Relaxed structures: GaAs0.25Sb0.75/In0.75Al0.25As on GaAs0.25Sb0.75(110)

Each layer is strained to the substrate's lattice, and an alloy is one quasirandom cell.

Bulk GaAs0.25Sb0.75, strained in its (110) plane (4 As, 16 Ga and 12 Sb atoms), relaxed in r2SCAN+rVV10:
32
Lattice="8.4782 0 0 0 11.99 0 0 0 8.4837" pbc="T T T"
Ga 0.097 0.004 1.149
As 2.101 4.471 1.084
Sb 6.374 4.467 1.075
Ga 0.108 5.937 1.062
Ga 4.128 5.916 1.078
As 2.1 10.519 1.077
Sb 6.372 10.521 1.077
Ga 4.136 11.912 1.065
Ga 2.037 2.992 3.094
As 0.063 1.47 3.161
Sb 4.202 1.476 3.164
Ga 6.467 2.865 3.173
Sb 0.047 7.519 3.164
Sb 4.186 7.518 3.165
Ga 6.355 8.966 3.164
Ga 2.116 9.149 3.18
Ga 0.112 0.027 5.208
Sb 2.103 4.471 5.291
Sb 6.378 4.467 5.282
Ga 0.017 6.023 5.305
Ga 4.223 5.997 5.288
As 2.1 10.523 5.282
Sb 6.372 10.518 5.284
Ga 4.123 11.938 5.297
Sb 0.052 1.475 7.437
Sb 4.186 1.474 7.44
Ga 6.361 2.945 7.423
Sb 0.047 7.521 7.444
Sb 4.19 7.519 7.441
Ga 6.371 8.994 7.439
Ga 2.101 9.169 7.421
Ga 2.115 3.08 7.525

Bulk In0.75Al0.25As, strained in its (110) plane (4 Al, 16 As and 12 In atoms), relaxed in r2SCAN+rVV10:
32
Lattice="8.4782 0 0 0 11.99 0 0 0 8.4359" pbc="T T T"
As 6.35 4.5 1.049
In 0.016 6.023 1.031
In 4.224 6.019 1.031
As 2.122 10.348 0.955
In 0.023 11.952 1.038
In 4.219 11.956 1.04
As 2.129 4.472 1.055
As 6.36 10.437 1.056
As 0.007 1.5 3.172
In 2.139 3.017 3.225
In 6.335 3.023 3.227
In 2.136 8.967 3.213
In 6.342 8.963 3.219
As 4.227 1.41 3.274
As 0 7.434 3.269
As 4.238 7.406 3.261
As 2.12 4.679 5.273
As 6.357 4.705 5.288
Al 0.016 6.03 5.289
Al 4.222 6.024 5.29
As 6.258 10.583 5.275
In 0.021 11.959 5.288
Al 4.22 11.967 5.29
As 2.222 10.491 5.374
As 4.238 1.436 7.272
In 2.141 3.023 7.321
In 6.336 3.027 7.325
As 0.1 7.523 7.267
As 4.139 7.496 7.278
Al 2.138 8.964 7.328
In 6.344 8.959 7.329
As 0 1.527 7.373

A superlattice of the two layers (8 Al, 40 As, 32 Ga, 24 In and 24 Sb atoms), relaxed in r2SCAN:
128
Lattice="8.4782 0 0 0 11.99 0 0 0 33.8392" pbc="T T T"
Ga 0.118 6.053 0.939
Ga 4.122 11.972 0.911
Ga 4.115 6.016 1.009
As 2.101 10.515 1.004
Ga 0.114 0.067 1.078
As 2.1 4.569 1.104
Sb 6.372 4.599 1.104
Sb 6.375 10.601 1.065
Sb 4.194 1.54 3.042
As 0.074 1.535 3.103
Ga 6.47 2.931 3.143
Ga 2.037 3.074 3.082
Sb 0.052 7.616 3.076
Sb 4.186 7.621 3.101
Ga 6.359 9.066 3.158
Ga 2.118 9.251 3.16
Ga 4.126 0.042 5.212
Ga 0.112 0.113 5.16
Ga 0.014 6.102 5.216
Ga 4.229 6.073 5.211
As 2.103 10.617 5.248
Sb 6.378 4.533 5.251
Sb 2.105 4.553 5.265
Sb 6.373 10.608 5.272
Sb 0.051 1.563 7.383
Sb 4.188 1.557 7.375
Ga 6.361 3.031 7.404
Sb 0.046 7.598 7.37
Sb 4.196 7.595 7.372
Ga 6.372 9.077 7.417
Ga 2.106 9.243 7.37
Ga 2.117 3.162 7.494
Ga 4.137 0.005 9.492
As 2.102 4.561 9.526
Sb 6.374 4.555 9.536
Ga 0.109 6.025 9.488
Ga 4.127 6.003 9.5
As 2.102 10.598 9.505
Sb 6.372 10.598 9.543
Ga 0.099 0.082 9.565
Ga 2.036 3.088 11.537
As 0.067 1.561 11.564
Sb 4.196 1.562 11.597
Ga 6.467 2.944 11.631
Sb 0.055 7.6 11.601
Sb 4.18 7.598 11.59
Ga 6.355 9.036 11.632
Ga 2.118 9.239 11.612
Ga 0.103 0.117 13.591
Ga 4.129 0.031 13.73
Sb 2.098 4.549 13.747
Sb 6.379 4.549 13.743
Ga 0.009 6.109 13.75
Ga 4.228 6.065 13.705
As 2.096 10.616 13.708
Sb 6.376 10.615 13.734
Sb 0.013 1.547 15.805
Sb 4.229 7.628 15.818
Ga 2.11 9.192 15.796
Sb 4.224 1.547 15.884
Ga 2.115 3.083 15.937
Ga 6.361 3.068 15.918
Sb 0.01 7.619 15.883
Ga 6.367 9.138 15.92
As 2.126 4.386 17.996
As 6.349 4.372 17.991
As 2.126 10.361 17.987
As 6.35 10.368 18.03
In 0 5.913 18.115
In 4.236 5.928 18.052
In 0.001 11.895 18.067
In 4.235 11.912 18.156
As 0 1.435 20.199
In 2.138 2.942 20.197
In 6.334 2.956 20.225
In 2.138 8.871 20.189
In 6.337 8.867 20.189
As 4.238 7.304 20.285
As 8.476 7.349 20.319
As 4.231 1.357 20.362
As 2.118 4.595 22.265
As 6.358 4.632 22.292
Al 4.218 5.942 22.321
Al 0.02 5.952 22.331
As 6.257 10.491 22.254
In 0.023 11.87 22.304
Al 4.219 11.877 22.334
As 2.223 10.395 22.37
As 4.237 1.35 24.305
In 2.139 2.938 24.319
In 6.338 2.939 24.321
As 0.104 7.442 24.3
As 4.136 7.413 24.307
Al 2.138 8.884 24.342
In 6.345 8.875 24.32
As 0.001 1.435 24.395
As 2.122 10.266 26.41
As 2.129 4.378 26.501
As 6.351 4.413 26.481
In 0.019 5.935 26.491
In 4.222 5.932 26.497
As 6.362 10.356 26.483
In 0.024 11.873 26.511
In 4.22 11.872 26.501
In 6.343 8.891 28.647
As 4.233 1.325 28.728
As 0.001 1.402 28.666
In 2.137 2.918 28.673
In 6.339 2.945 28.661
As 4.243 7.327 28.725
As 8.473 7.352 28.722
In 2.133 8.877 28.666
As 2.121 4.597 30.706
As 6.356 4.617 30.727
Al 0.024 5.944 30.732
As 6.253 10.48 30.725
Al 4.215 11.877 30.736
Al 4.214 5.946 30.755
As 2.224 10.399 30.832
In 0.021 11.867 30.801
As 4.195 1.355 32.71
In 6.331 2.905 32.746
As 0.136 7.426 32.721
In 2.138 3.012 32.804
As 4.102 7.385 32.785
In 6.346 8.82 32.765
Al 2.133 8.94 32.833
As 0.035 1.45 32.897
